Relaxed surfaces of V2SiO4 (Imma)

Miller indices refer to the conventional cell with roughly a = 5.8 Å, b = 11.6 Å, c = 8.4 Å. A slab's termination, or an adsorbate's site, needn't be the most stable one. Unless it was free, the lattice is the bulk crystal's, which may come from another functional.

A (001) slab (48 O, 12 Si and 24 V atoms, net moment 2.9 μB), relaxed in r2SCAN with the first 30 atoms held:
84
Lattice="5.8261 0 0 0 11.5764 0 0 0 27.0512" pbc="T T F"
O 0 2.894 11.39
O 2.913 8.682 11.471
O 0.003 0.204 11.637
O 5.823 5.584 11.637
O 2.91 0.204 11.73
O 2.916 5.584 11.73
V 1.457 7.163 11.684
V 4.37 7.226 11.684
V 1.457 10.139 11.684
V 4.37 10.202 11.684
O 0 8.682 11.897
O 2.913 2.894 11.978
Si 2.892 1.428 12.802
Si 2.934 4.36 12.802
V 0 2.894 13.603
O 1.544 1.415 13.719
O 4.233 1.445 13.73
O 1.593 4.343 13.73
O 4.282 4.373 13.719
V 5.76 0 13.779
V 0.066 5.788 13.779
O 1.593 7.234 13.829
O 4.282 7.203 13.84
O 4.233 10.131 13.829
O 1.544 10.161 13.84
V 0 8.682 13.955
Si 2.934 7.216 14.756
Si 2.892 10.149 14.756
O 2.913 8.682 15.58
O 0 2.894 15.662
O 0 2.894 7.124
V 1.379 1.445 7.556
V 4.433 1.416 7.566
V 4.447 4.343 7.556
V 1.393 4.372 7.566
O 0.001 5.919 7.616
O 5.825 11.446 7.616
O 2.863 0.203 7.673
O 2.913 2.894 7.672
O 2.963 5.585 7.673
O 0 8.682 7.823
Si 5.815 7.217 8.581
Si 0.011 10.147 8.581
V 2.913 8.682 9.434
O 1.338 7.23 9.544
O 4.461 7.206 9.546
O 4.488 10.135 9.544
O 1.365 10.159 9.546
V 2.876 5.804 9.586
V 2.95 11.561 9.586
O 1.357 1.445 9.659
O 4.483 1.454 9.661
O 1.343 4.334 9.661
O 4.469 4.343 9.659
V 2.913 2.894 9.778
Si 0.01 1.428 10.575
Si 5.816 4.36 10.575
O 2.933 5.953 15.783
O 2.893 11.411 15.783
V 1.436 1.439 15.904
V 4.372 1.369 15.888
V 4.39 4.349 15.904
V 1.454 4.419 15.888
O 5.818 5.968 15.893
O 0.008 11.396 15.893
O 2.913 2.894 16.066
O 0 8.682 16.111
Si 5.815 7.223 16.986
Si 0.011 10.142 16.986
V 2.913 8.682 17.733
O 1.387 7.239 17.8
O 4.422 7.238 17.802
O 1.404 10.126 17.802
O 4.439 10.125 17.8
V 2.884 5.848 17.862
V 2.942 11.516 17.862
O 1.391 1.398 17.982
O 4.448 1.414 17.991
O 1.378 4.374 17.991
O 4.436 4.39 17.982
V 2.913 2.894 18.106
Si 0.002 1.366 19.019
Si 5.824 4.422 19.019
O 0 2.894 19.705

A (120) slab (80 O, 20 Si and 40 V atoms, net moment 2.4 μB), relaxed in r2SCAN:
140
Lattice="8.3816 0 0 0 16.4253 0 0 0 24.8278" pbc="T T F"
Si 5.321 5.23 7.262
Si 3.069 13.434 7.321
O 8.024 2.289 8.146
O 6.213 4.237 8.258
O 4.28 6.111 8.257
O 2.404 8.194 8.26
O 0.318 10.462 8.28
O 2.114 12.433 8.268
O 4.139 14.27 8.326
O 1.956 16.186 8.301
V 3.898 0.02 8.391
V 6.227 1.928 8.417
O 4.121 2.109 8.382
V 0.034 4.119 8.443
O 6.418 8.018 8.365
V 4.484 8.301 8.383
V 2.212 10.129 8.361
O 4.283 10.368 8.372
V 8.299 12.316 8.381
O 6.002 16.394 8.365
O 2.112 4.018 8.535
O 0.054 6.195 8.521
V 2.125 6.169 8.496
O 6.271 12.252 8.504
V 6.302 14.405 8.462
O 8.328 14.381 8.48
Si 3.192 3.085 9.287
Si 7.395 7.18 9.306
Si 5.197 11.333 9.298
Si 0.998 15.37 9.27
V 0.151 2.054 10.256
O 4.134 4.015 10.282
V 6.259 4.167 10.332
V 4.236 6.109 10.333
O 6.379 6.258 10.306
O 8.341 8.141 10.307
V 2.097 8.182 10.345
V 8.249 10.266 10.275
O 4.248 12.264 10.279
O 1.994 14.436 10.27
O 0.06 16.342 10.253
O 2.373 2.048 10.369
O 6.453 2.039 10.383
O 4.246 8.255 10.449
O 1.953 10.255 10.373
O 6.019 10.282 10.352
V 2.114 12.316 10.377
O 8.351 12.414 10.432
V 4.132 14.388 10.429
V 6.292 16.352 10.438
O 4.142 0.06 10.486
O 0.015 4.206 10.496
O 6.318 14.213 10.537
O 2.065 6.026 10.57
Si 3.195 1.031 11.408
Si 0.958 5.171 11.414
Si 5.196 9.229 11.363
Si 7.422 13.359 11.389
O 2.145 0.144 12.292
O 6.246 8.352 12.252
O 4.252 10.177 12.303
O 4.144 1.965 12.36
O 0.054 2.085 12.447
V 6.286 2.055 12.436
O 1.789 4.106 12.414
V 3.99 4.106 12.414
O 6.054 4.106 12.414
O 0.054 6.127 12.381
V 6.286 6.158 12.392
O 2.323 12.319 12.414
V 4.386 12.319 12.414
O 6.596 12.319 12.414
O 8.331 14.296 12.356
V 2.107 14.424 12.355
V 0.007 16.389 12.373
O 4.144 6.247 12.468
O 2.145 8.068 12.536
V 0.007 8.249 12.455
V 2.107 10.214 12.473
O 8.331 10.342 12.471
O 4.252 14.46 12.525
O 6.246 16.285 12.576
Si 0.958 3.042 13.414
Si 3.195 7.181 13.42
Si 7.422 11.279 13.439
Si 5.196 15.409 13.465
O 2.065 2.187 14.258
O 0.015 4.007 14.332
O 4.142 8.152 14.342
O 6.318 10.425 14.291
O 6.453 6.174 14.445
V 6.292 8.286 14.389
V 4.132 10.25 14.398
O 8.351 12.223 14.396
O 4.246 16.383 14.379
V 2.097 0.031 14.483
O 8.341 0.072 14.521
O 6.379 1.955 14.522
V 4.236 2.104 14.495
V 6.259 4.045 14.496
O 4.134 4.198 14.546
O 2.373 6.165 14.459
V 2.114 12.322 14.451
O 4.248 12.374 14.548
O 1.953 14.383 14.455
O 6.019 14.356 14.476
V 0.151 6.158 14.572
O 0.06 8.296 14.575
O 1.994 10.202 14.557
V 8.249 14.372 14.553
Si 7.395 1.033 15.522
Si 3.192 5.128 15.541
Si 5.197 13.305 15.53
Si 0.998 9.268 15.558
O 0.054 2.017 16.306
V 2.125 2.043 16.332
O 2.112 4.194 16.293
O 8.328 10.257 16.348
O 6.271 12.386 16.324
V 0.034 4.093 16.385
O 4.121 6.103 16.446
V 6.227 6.284 16.411
V 3.898 8.193 16.436
V 6.302 10.233 16.366
V 8.299 12.321 16.447
V 4.484 16.337 16.445
O 6.418 0.194 16.463
O 6.002 8.243 16.463
O 1.956 8.452 16.527
O 4.139 10.368 16.502
O 0.318 14.176 16.548
O 4.283 14.269 16.456
V 2.212 14.509 16.466
O 2.404 0.019 16.567
O 4.28 2.102 16.571
O 6.213 3.975 16.57
O 2.114 12.205 16.56
O 8.024 5.924 16.682
Si 3.069 11.204 17.506
Si 5.321 2.983 17.565

A (013) slab (64 O, 16 Si and 32 V atoms, net moment 1.5 μB), relaxed in r2SCAN with the first 46 atoms held:
112
Lattice="5.8261 0 0 2.9131 17.8632 0 0 0 25.1376" pbc="T T F"
O 5.823 17.184 10.582
Si 2.892 12.87 10.739
O 2.916 17.162 10.672
V 5.826 8.399 10.846
V 4.37 0.845 10.997
V 1.457 0.906 11.012
O 5.826 2.372 11.147
O 4.233 9.837 11.063
O 7.371 9.863 11.081
Si 2.934 6.785 11.281
V 5.76 11.253 11.354
Si 2.934 15.721 11.427
O 2.913 2.272 11.561
O 7.371 12.643 11.627
O 4.233 12.67 11.645
V 4.37 3.738 11.696
V 1.457 3.799 11.71
V 5.826 14.108 11.862
O 2.916 5.344 12.036
Si 2.892 9.636 11.969
O 5.823 5.322 12.126
O 4.282 15.518 12.321
O 7.419 15.487 12.325
O 2.913 8.017 12.426
V 5.892 16.88 12.712
O 5.826 7.879 12.998
O 1.369 0.378 13.103
O 4.506 0.41 13.099
O 2.91 10.574 13.298
O 5.829 10.553 13.388
Si 5.805 6.261 13.455
V 2.913 1.789 13.562
V 4.37 12.098 13.713
V 7.283 12.159 13.728
O 1.32 3.227 13.779
O 4.458 3.253 13.797
O 5.826 13.625 13.863
Si 5.847 0.175 13.996
V 2.847 4.643 14.07
Si 5.847 9.111 14.143
O 4.458 6.033 14.343
O 2.913 13.525 14.277
O 1.32 6.06 14.361
V 4.37 14.991 14.411
V 7.283 15.052 14.426
V 2.913 7.498 14.578
V 3.015 12.341 7.477
O 2.936 3.234 7.663
O 4.526 13.581 7.673
O 7.243 13.527 7.756
Si 2.921 1.522 7.853
O 2.925 5.956 8.092
O 5.77 6.222 8.205
V 2.929 14.97 8.182
V 4.314 7.433 8.364
V 1.511 7.451 8.355
O 2.957 8.918 8.376
O 4.422 16.373 8.444
O 7.234 16.36 8.446
Si 5.86 13.337 8.568
Si 2.932 4.45 8.716
V 8.719 17.79 8.694
O 5.785 8.889 8.808
V 7.346 10.311 8.872
O 1.515 1.371 8.972
O 4.308 1.393 8.965
V 4.272 10.305 8.963
V 5.832 2.84 9.173
Si 5.824 16.215 9.235
O 5.819 11.849 9.303
O 2.907 11.864 9.46
O 1.577 4.25 9.657
O 4.287 4.275 9.675
O 5.828 14.566 9.734
V 5.867 5.588 10.008
O 2.917 14.478 10.278
O 1.571 7.026 10.41
O 4.286 7.011 10.407
Si 5.806 3.051 14.689
O 2.938 16.559 14.679
O 5.818 16.563 14.827
O 4.486 8.861 15.01
O 7.195 8.872 15.016
O 5.827 1.421 15.133
V 2.951 10.286 15.422
O 2.92 1.323 15.62
O 7.207 11.607 15.749
O 4.487 11.629 15.766
O 5.826 4.073 15.915
O 2.944 4.039 16.127
Si 5.822 17.572 16.163
V 2.92 13.056 16.254
V 1.411 5.48 16.391
V 4.485 5.549 16.422
O 4.429 14.533 16.441
O 7.226 14.506 16.456
O 2.915 6.966 16.617
Si 5.847 11.421 16.705
V 2.894 15.992 16.67
Si 2.928 2.52 16.852
O 7.276 17.441 16.908
O 4.376 17.457 16.916
O 5.871 6.865 17.119
V 1.4 8.383 17.051
V 4.453 8.391 17.054
V 5.842 1.16 17.235
O 2.865 9.605 17.199
O 5.847 9.907 17.315
O 1.534 2.307 17.618
O 4.312 2.287 17.627
Si 5.837 14.371 17.566
O 5.848 12.652 17.744

A (130) slab (64 O, 16 Si and 32 V atoms, net moment 0.4 μB), relaxed in r2SCAN with the first 42 atoms held:
112
Lattice="8.3816 0 0 -4.1908 10.4822 0 0 0 27.2969" pbc="T T F"
O 2.308 0.831 11.338
V 4.367 0.831 11.338
O 6.58 0.831 11.338
Si 5.168 4.087 11.736
O 0.049 9.185 11.666
V -2.095 9.259 11.801
O 4.141 9.412 11.817
O 2.049 7.396 11.971
V 4.191 7.341 12.179
O -2.049 7.171 12.311
O 4.251 5.217 12.469
V 2.095 5.278 12.537
Si 7.405 0.038 12.572
O -0.061 5.363 12.566
V -0.176 3.259 12.947
O 1.882 3.259 12.947
O 5.992 3.259 12.947
O -0.061 1.155 13.327
Si -0.977 6.48 13.321
V 2.095 1.241 13.357
O 4.251 1.302 13.424
O 2.142 9.83 13.583
V 0 9.659 13.714
O -2.142 9.605 13.923
O -0.049 7.589 14.076
V 2.095 7.741 14.093
Si 5.168 2.432 14.158
O 4.24 7.816 14.227
O -1.801 5.688 14.555
O 2.308 5.688 14.555
V 4.367 5.688 14.555
O 4.24 3.56 14.883
V 2.095 3.635 15.018
O -0.049 3.787 15.034
Si -3.214 8.944 14.953
O 6.24 1.771 15.188
V 0 1.716 15.396
O 2.142 1.546 15.528
O 4.251 10.074 15.687
Si -0.977 4.896 15.789
V 2.095 10.135 15.754
O -0.061 10.221 15.784
V 8.114 0.505 7.449
O -2.924 9.87 7.455
O 2.126 10.297 7.486
Si 0.964 3.038 7.694
O 0.091 8.554 7.766
V -1.851 8.358 7.921
O -1.779 6.415 8.043
O 2.26 6.363 8.206
V 0.304 6.511 8.198
O 0.112 4.319 8.405
Si 1.005 9.72 8.458
V 6.321 4.5 8.68
O 4.249 4.566 8.725
O 2.1 2.481 8.813
V 4.258 2.526 9.002
O 4.206 0.367 9.145
O 6.349 2.409 9.145
V 2.005 0.366 9.289
Si 3.193 5.669 9.301
O -0.103 0.538 9.443
O 1.788 8.918 9.745
O -2.345 8.844 9.783
V 3.965 8.912 9.761
V -2.099 6.817 10.127
O 4.134 6.824 10.085
Si 7.373 1.703 10.153
O 0.051 6.935 10.214
O 2.185 4.947 10.439
V 0.06 4.809 10.474
O 6.274 4.748 10.737
O -0.02 2.763 10.889
V 2.119 2.89 10.88
Si 0.988 8.069 10.936
O 4.254 2.937 11.024
O -2.363 8.074 16.131
V -0.167 8.129 16.216
O 1.898 8.119 16.188
O -0.04 6.026 16.513
V 2.1 6.11 16.549
Si 3.189 0.847 16.562
O 4.226 6.139 16.593
O 6.283 4.224 16.759
V 4.1 4.056 16.918
O 1.994 4.074 17.075
O 4.139 1.994 17.263
V 6.323 2.154 17.284
Si 5.217 7.21 17.347
O 0.005 2.277 17.386
O 6.373 0.134 17.689
O 2.458 0.022 17.792
O 4.276 8.276 18.092
Si 0.951 3.334 18.207
V 2.28 8.642 18.239
O -2.101 6.496 18.313
O 0.09 8.631 18.378
V -0.052 6.516 18.535
O 2.09 6.476 18.644
V 6.265 4.435 18.831
O -0.071 4.482 18.822
O 4.084 4.655 18.938
Si -0.875 9.784 19.054
V -3.653 9.854 19.11
V 3.88 2.53 19.292
O 1.896 2.655 19.303
O 6.042 2.556 19.37
V 6.083 0.679 19.505
O 4.195 0.461 19.779
Si 3.05 5.686 19.777
O -2.065 9.254 19.968
O 3.052 9.759 19.953
